Relaxed crystal structures

HgCdGeSe4 (I-4), relaxed in r2SCAN+rVV10:
{"group": "I-4", "cell": {"a": 5.715, "c": 11.304}, "sites": [["Cd", "2a", 0, 0, 0], ["Ge", "2b", 0, 0, 0.5], ["Hg", "2c", 0, 0.5, 0.25], ["Se", "8g", 0.3074, 0.2386, 0.1311]]}

CuInGeSe4 (I-4), relaxed in r2SCAN+rVV10:
{"group": "I-4", "cell": {"a": 5.52, "c": 11.197}, "sites": [["Cu", "2a", 0, 0, 0], ["Ge", "2b", 0, 0, 0.5], ["In", "2c", 0, 0.5, 0.25], ["Se", "8g", 0.2833, 0.2233, 0.1244]]}

InGeSbSe4 (R3m), relaxed in r2SCAN+rVV10:
{"group": "R3m", "cell": {"a": 3.987, "c": 38.172}, "sites": [["Ge", "3a", 0, 0, 0], ["Sb", "3a", 0, 0, 0.4248], ["In", "3a", 0, 0, 0.5766], ["Se", "3a", 0, 0, 0.707], ["Se", "3a", 0, 0, 0.1318], ["Se", "3a", 0, 0, 0.2905], ["Se", "3a", 0, 0, 0.8748]]}

GeSbAsSe4 (R3m), relaxed in r2SCAN+rVV10:
{"group": "R3m", "cell": {"a": 3.913, "c": 38.168}, "sites": [["Ge", "3a", 0, 0, 0], ["Sb", "3a", 0, 0, 0.427], ["As", "3a", 0, 0, 0.5793], ["Se", "3a", 0, 0, 0.7095], ["Se", "3a", 0, 0, 0.1355], ["Se", "3a", 0, 0, 0.2914], ["Se", "3a", 0, 0, 0.8765]]}

HgZnGeSe4 (I-4), relaxed in r2SCAN+rVV10:
{"group": "I-4", "cell": {"a": 5.506, "c": 11.576}, "sites": [["Zn", "2a", 0, 0, 0], ["Ge", "2b", 0, 0, 0.5], ["Hg", "2c", 0, 0.5, 0.25], ["Se", "8g", 0.292, 0.2247, 0.1238]]}

HgZnGeSe4 (I-4), relaxed in r2SCAN+rVV10:
{"group": "I-4", "cell": {"a": 5.678, "c": 10.865}, "sites": [["Hg", "2a", 0, 0, 0], ["Ge", "2b", 0, 0, 0.5], ["Zn", "2c", 0, 0.5, 0.25], ["Se", "8g", 0.2895, 0.2564, 0.1392]]}

HgZnGeSe4 (I-4), relaxed in r2SCAN+rVV10:
{"group": "I-4", "cell": {"a": 5.871, "c": 10.513}, "sites": [["Hg", "2a", 0, 0, 0], ["Zn", "2b", 0, 0, 0.5], ["Ge", "2c", 0, 0.5, 0.25], ["Se", "8g", 0.265, 0.2658, 0.1411]]}

HgZnGeSe4 (P-42c), relaxed in r2SCAN+rVV10:
{"group": "P-42c", "cell": {"a": 5.644, "c": 11.158}, "sites": [["Hg", "2e", 0, 0, 0], ["Ge", "2f", 0.5, 0.5, 0], ["Zn", "2d", 0, 0.5, 0.25], ["Se", "8n", 0.284, 0.2536, 0.1357]]}
